Relaxed structures from a DFT study of a free-standing 0.95 nm diameter [001] nanowire of TiAl (P4/mmm); indices of the four-atom cell, 18 atoms per repeat

They can include metastable forms, forms that only their symmetry keeps from distorting, and reference structures, such as a clean host or a free molecule. Many lattices were held, and may come from another functional.

A wire (9 Al and 9 Ti atoms), relaxed in PBEsol:
18
Lattice="4.0631 0 0 0 20.2 0 0 -10.1 17.4937" pbc="T F F"
Al 0 4.605 5.011
Al 0 7.371 5.108
Ti 2.032 5.967 6.295
Ti 2.032 3.275 6.369
Ti 2.032 8.559 6.464
Al 0 1.953 7.709
Al 0 4.653 7.695
Al 0 7.469 7.825
Ti 2.032 0.921 9.136
Ti 2.032 3.381 9.104
Ti 2.032 6.036 9.081
Ti 2.032 8.607 9.263
Al 0 1.987 10.547
Al 0 4.697 10.493
Al 0 7.396 10.584
Ti 2.032 6.022 11.811
Ti 2.032 3.335 11.854
Al 0 4.665 13.092

A wire (9 Al and 9 Ti atoms), relaxed in r2SCAN:
18
Lattice="4.0631 0 0 0 20.2 0 0 -10.1 17.4937" pbc="T F F"
Al 0 4.58 5.017
Al 0 7.403 5.108
Ti 2.032 3.219 6.347
Ti 2.032 5.977 6.276
Ti 2.032 8.641 6.426
Al 0 1.92 7.727
Al 0 4.644 7.687
Al 0 7.507 7.805
Ti 2.032 0.842 9.144
Ti 2.032 3.365 9.104
Ti 2.032 6.061 9.079
Ti 2.032 8.656 9.275
Al 0 1.964 10.539
Al 0 4.693 10.504
Al 0 7.405 10.582
Ti 2.032 6.036 11.843
Ti 2.032 3.315 11.876
Al 0 4.671 13.105

A wire (9 Al and 9 Ti atoms, net moment 6.8 μB), relaxed in r2SCAN:
18
Lattice="4.0631 0 0 0 20.2 0 0 -10.1 17.4937" pbc="T F F"
Al 0 4.608 5.02
Al 0 7.387 5.078
Ti 2.032 3.209 6.339
Ti 2.032 6 6.261
Ti 2.032 8.673 6.454
Al 0 1.887 7.717
Al 0 4.654 7.683
Al 0 7.466 7.803
Ti 2.032 3.334 9.089
Ti 2.032 6.059 9.1
Ti 2.032 0.826 9.174
Ti 2.032 8.682 9.257
Al 0 4.702 10.474
Al 0 1.956 10.568
Al 0 7.422 10.601
Ti 2.032 6.023 11.85
Ti 2.032 3.353 11.858
Al 0 4.658 13.118
